Relaxed surfaces of PrNi2P2 (I4/mmm)

Miller indices refer to the conventional cell with roughly a = 4.0 Å, c = 9.5 Å. A slab's termination, or an adsorbate's site, needn't be the most stable one. Unless it was free, the lattice is the bulk crystal's, which may come from another functional.

A (103) slab with C added as an adsorbate (1 C, 12 Ni, 12 P and 6 Pr atoms), relaxed in RPBE with the first 16 atoms held:
31
Lattice="2.0016 7.7238 0 -8.0065 0 0 0 0 21.8546" pbc="T T F"
Ni -6.003 1.375 6.816
Ni -2 1.375 6.816
P -4.001 6.821 6.922
P 0.002 6.821 6.922
P -4.001 2.274 7.079
P 0.002 2.274 7.079
Pr -6.004 4.6 7.168
Pr -2.001 4.6 7.168
Ni -6.003 7.704 7.585
Ni -1.999 7.704 7.585
Ni -4.004 6.106 9.133
Ni -0.001 6.106 9.133
P -4.003 3.831 9.48
P 0.001 3.831 9.48
Pr -6.005 1.499 9.677
Pr -2.002 1.499 9.677
P -2.004 6.887 9.84
P -6.009 6.914 9.868
Ni -1.966 4.621 10.23
Ni -5.978 4.657 10.203
Ni -0.175 2.998 11.727
Ni -4.159 3.055 11.872
P -0.118 0.752 12.172
Pr -0.062 6.109 12.182
Pr -3.98 6.211 12.225
P -2.13 3.877 12.398
P -6.142 3.989 12.393
Ni -6.129 1.719 12.528
C -4.288 1.33 12.653
Ni -2.243 1.558 12.657
P -3.731 0.187 13.825

A (103) slab with C added as an adsorbate (1 C, 12 Ni, 12 P and 6 Pr atoms), relaxed in RPBE with the first 16 atoms held:
31
Lattice="2.0016 7.7238 0 -8.0065 0 0 0 0 21.8546" pbc="T T F"
Ni -6.003 1.375 6.816
Ni -2 1.375 6.816
P -4.001 6.821 6.922
P 0.002 6.821 6.922
P -4.001 2.274 7.079
P 0.002 2.274 7.079
Pr -6.004 4.6 7.168
Pr -2.001 4.6 7.168
Ni -6.003 7.704 7.585
Ni -1.999 7.704 7.585
Ni -4.004 6.106 9.133
Ni -0.001 6.106 9.133
P -4.003 3.831 9.48
P 0.001 3.831 9.48
Pr -6.005 1.499 9.677
Pr -2.002 1.499 9.677
P -1.998 6.889 9.831
P -5.995 6.915 9.876
Ni -5.974 4.661 10.193
Ni -1.98 4.602 10.251
Ni -0.212 3.016 11.668
Ni -4.111 3.163 11.829
P -0.132 0.742 12.087
Pr -0.014 6.105 12.19
Pr -3.848 6.305 12.241
P -6.095 3.995 12.383
P -2.097 3.906 12.465
Ni -2.237 1.534 12.626
Ni -6.321 1.823 12.655
C -3.559 0.121 12.84
P -4.4 1.437 13.536

A (103) slab with CH3 added as an adsorbate (1 C, 3 H, 12 Ni, 12 P and 6 Pr atoms), relaxed in RPBE with the first 16 atoms held:
34
Lattice="2.0016 7.7238 0 -8.0065 0 0 0 0 21.8546" pbc="T T F"
Ni -6.003 1.375 6.816
Ni -2 1.375 6.816
P -4.001 6.821 6.922
P 0.002 6.821 6.922
P -4.001 2.274 7.079
P 0.002 2.274 7.079
Pr -6.004 4.6 7.168
Pr -2.001 4.6 7.168
Ni -6.003 7.704 7.585
Ni -1.999 7.704 7.585
Ni -4.004 6.106 9.133
Ni -0.001 6.106 9.133
P -4.003 3.831 9.48
P 0.001 3.831 9.48
Pr -6.005 1.499 9.677
Pr -2.002 1.499 9.677
P -6.001 6.899 9.858
P -2.007 6.892 9.909
Ni -5.982 4.623 10.221
Ni -2.02 4.624 10.211
Ni -4.015 2.983 11.688
P -4.015 0.651 12.109
Pr -4.049 6.076 12.188
Pr 0.031 6.086 12.155
Ni -0.016 2.9 12.422
P -6.036 3.834 12.415
P -1.993 3.859 12.408
Ni -5.972 1.532 12.599
Ni -2.065 1.545 12.601
P -0.016 0.737 13.19
C -0.017 0.785 15.098
H -7.234 0.13 15.495
H -0.986 0.441 15.487
H 0.162 1.807 15.456

A (103) slab with CH3 added as an adsorbate (1 C, 3 H, 12 Ni, 12 P and 6 Pr atoms), relaxed in RPBE with the first 16 atoms held:
34
Lattice="2.0016 7.7238 0 -8.0065 0 0 0 0 21.8546" pbc="T T F"
Ni -6.003 1.375 6.816
Ni -2 1.375 6.816
P -4.001 6.821 6.922
P 0.002 6.821 6.922
P -4.001 2.274 7.079
P 0.002 2.274 7.079
Pr -6.004 4.6 7.168
Pr -2.001 4.6 7.168
Ni -6.003 7.704 7.585
Ni -1.999 7.704 7.585
Ni -4.004 6.106 9.133
Ni -0.001 6.106 9.133
P -4.003 3.831 9.48
P 0.001 3.831 9.48
Pr -6.005 1.499 9.677
Pr -2.002 1.499 9.677
P -6.007 6.902 9.905
P -2 6.884 9.904
Ni -6.006 4.624 10.222
Ni -2 4.598 10.251
Ni -3.981 2.925 11.727
Ni -0.024 2.929 11.747
P -4.019 0.654 12.02
P 0.014 0.652 12.009
Pr -4.001 6.02 12.173
Pr -0.004 6.074 12.266
P -6.009 3.814 12.4
P -2.001 3.762 12.44
Ni -6.007 1.538 12.471
Ni -2.001 1.397 12.787
C -2.004 0.221 14.458
H -0.903 7.345 14.688
H 0.903 7.355 14.693
H -2.013 1.066 15.165

A (103) slab (12 Ni, 12 P and 6 Pr atoms), relaxed in RPBE with the first 16 atoms held:
30
Lattice="2.0016 7.7238 0 -8.0065 0 0 0 0 21.8546" pbc="T T F"
Ni -6.003 1.375 6.816
Ni -2 1.375 6.816
P -4.001 6.821 6.922
P 0.002 6.821 6.922
P -4.001 2.274 7.079
P 0.002 2.274 7.079
Pr -6.004 4.6 7.168
Pr -2.001 4.6 7.168
Ni -6.003 7.704 7.585
Ni -1.999 7.704 7.585
Ni -4.004 6.106 9.133
Ni -0.001 6.106 9.133
P -4.003 3.831 9.48
P 0.001 3.831 9.48
Pr -6.005 1.499 9.677
Pr -2.002 1.499 9.677
P -6.005 6.891 9.875
P -2.002 6.891 9.875
Ni -6.004 4.616 10.226
Ni -2 4.616 10.226
Ni -4.006 3.018 11.761
Ni -0.003 3.018 11.761
Pr -4.004 6.122 12.187
Pr -0.001 6.122 12.187
P -4.006 0.725 12.274
P -0.003 0.725 12.274
P -6.008 3.899 12.436
P -2.004 3.899 12.436
Ni -6.007 1.623 12.539
Ni -2.004 1.623 12.539
